Relaxed point defects in CSiN3Ga3 (P3m1)

Each is one defect in a periodic cell, named by the atoms that it adds and removes. Nearby atoms may have rearranged, and its site needn't be the most stable one. Unless it was free, the lattice is the bulk crystal's, which may come from another functional.

One N vacancy (C12Ga36N35Si12, net moment 1 μB), relaxed in r2SCAN:
95
Lattice="0 0 10.3164 9.4422 5.4514 0 -9.4422 5.4514 0" pbc="T T T"
C -4.72 2.725 0.011
C -1.576 2.727 0.038
C 1.576 2.727 0.038
C 4.72 2.725 0.011
C -6.293 5.45 0.01
C -3.146 5.451 0.011
C 0 5.454 0.01
C 3.146 5.451 0.011
C 6.293 5.45 0.01
C -1.574 8.178 0.011
C 1.574 8.178 0.011
C 0 10.901 0.038
Si -7.863 4.54 0.55
Si -4.719 4.541 0.549
Si -1.573 4.549 0.55
Si 1.573 4.549 0.55
Si 4.719 4.541 0.549
Si 7.863 4.54 0.55
Si -6.29 7.265 0.55
Si -3.147 7.269 0.546
Si 0 7.271 0.549
Si 3.147 7.269 0.546
Si 6.29 7.265 0.55
Si 0 1.817 0.56
N 0 1.817 2.364
N -7.859 4.54 2.359
N -4.717 4.54 2.364
N 4.717 4.54 2.364
N 7.859 4.54 2.359
N -1.572 4.552 2.359
N 1.572 4.552 2.359
N -6.288 7.262 2.359
N -3.147 7.269 2.363
N 0 7.274 2.364
N 3.147 7.269 2.363
N 6.288 7.262 2.359
Ga -1.577 2.728 3.037
Ga 1.577 2.728 3.037
Ga 0 10.899 3.037
Ga -6.291 5.45 3.057
Ga 6.291 5.45 3.057
Ga -3.145 5.451 3.059
Ga 0 5.455 3.057
Ga 3.145 5.451 3.059
Ga -4.722 8.175 3.059
Ga -1.575 8.18 3.059
Ga 1.575 8.18 3.059
Ga 4.722 8.175 3.059
N -1.587 2.733 4.942
N 1.587 2.733 4.942
N 0 10.888 4.942
N -6.292 5.45 4.978
N 6.292 5.45 4.978
N -3.143 5.452 4.982
N 0 5.455 4.978
N 3.143 5.452 4.982
N -4.723 8.173 4.982
N -1.576 8.181 4.982
N 1.576 8.181 4.982
N 4.723 8.173 4.982
Ga -3.131 1.819 5.66
Ga 0 1.817 5.687
Ga 3.131 1.819 5.66
Ga -4.719 4.542 5.664
Ga -1.567 4.527 5.66
Ga 1.567 4.527 5.66
Ga 4.719 4.542 5.664
Ga -7.879 4.556 5.66
Ga 7.879 4.556 5.66
Ga -3.147 7.269 5.669
Ga 0 7.271 5.664
Ga 3.147 7.269 5.669
N -3.101 1.819 7.589
N 3.101 1.819 7.589
N -4.719 4.542 7.587
N -1.552 4.501 7.589
N 1.552 4.501 7.589
N 4.719 4.542 7.587
N -7.894 4.582 7.589
N 7.894 4.582 7.589
N -3.147 7.269 7.592
N 0 7.271 7.587
N 3.147 7.269 7.592
Ga 0 0.088 8.318
Ga -4.703 2.724 8.293
Ga -1.497 2.682 8.318
Ga 1.497 2.682 8.318
Ga 4.703 2.724 8.293
Ga -3.137 5.437 8.293
Ga 3.137 5.437 8.293
Ga -6.296 5.452 8.292
Ga 0 5.45 8.292
Ga 6.296 5.452 8.292
Ga -1.566 8.194 8.293
Ga 1.566 8.194 8.293
